Relaxed surfaces of Tb2S3 (Pnma)

Miller indices refer to the conventional cell with roughly a = 10.7 Å, b = 3.9 Å, c = 10.5 Å. A slab's termination, or an adsorbate's site, needn't be the most stable one. Unless it was free, the lattice is the bulk crystal's, which may come from another functional.

A (100) slab (12 S and 8 Tb atoms), relaxed in r2SCAN:
20
Lattice="3.8855 0 0 0 10.5035 0 0 0 25.5737" pbc="T T F"
S 0.971 3.453 7.556
Tb 2.914 4.969 8.342
S 2.914 0.43 8.679
S 0.971 6.866 9.157
Tb 0.971 1.79 9.848
Tb 2.914 8.637 10.064
S 2.914 3.825 10.694
S 0.971 9.957 11.433
Tb 0.971 5.308 12.16
S 2.914 7.261 12.423
S 0.971 2.009 13.151
Tb 2.914 0.056 13.413
S 2.914 4.706 14.14
S 0.971 9.077 14.88
Tb 0.971 3.386 15.509
Tb 2.914 7.041 15.726
S 2.914 1.615 16.417
S 0.971 5.681 16.895
Tb 0.971 10.221 17.232
S 2.914 8.704 18.018

A (100) slab with CO added as an adsorbate (1 C, 1 O, 24 S and 16 Tb atoms), relaxed in r2SCAN with the first 26 atoms held:
42
Lattice="7.7709 0 0 0 10.5035 0 0 0 25.5737" pbc="T T F"
S 0.971 3.453 6.306
S 4.857 3.453 6.306
Tb 2.914 4.969 7.092
Tb 6.8 4.969 7.092
S 2.914 0.43 7.429
S 6.8 0.43 7.429
S 0.971 6.866 7.907
S 4.857 6.866 7.907
Tb 0.971 1.79 8.598
Tb 4.857 1.79 8.598
Tb 2.914 8.637 8.814
Tb 6.8 8.637 8.814
S 2.914 3.825 9.444
S 6.8 3.825 9.444
S 0.971 9.957 10.183
S 4.857 9.957 10.183
Tb 0.971 5.308 10.91
Tb 4.857 5.308 10.91
S 2.914 7.261 11.173
S 6.8 7.261 11.173
S 0.971 2.009 11.901
S 4.857 2.009 11.901
Tb 2.914 0.056 12.163
Tb 6.8 0.056 12.163
S 2.914 4.706 12.89
S 6.8 4.706 12.89
S 0.971 9.087 13.63
S 4.857 9.087 13.628
Tb 0.971 3.392 14.261
Tb 4.857 3.396 14.263
Tb 2.907 7.054 14.456
Tb 6.807 7.054 14.456
S 2.917 1.638 15.198
S 6.796 1.638 15.198
S 0.971 5.694 15.638
S 4.857 5.701 15.63
Tb 4.857 10.232 15.974
Tb 0.971 10.258 16.026
S 2.924 8.704 16.773
S 6.79 8.704 16.772
C 0.972 0.002 18.686
O 0.97 10.344 19.799
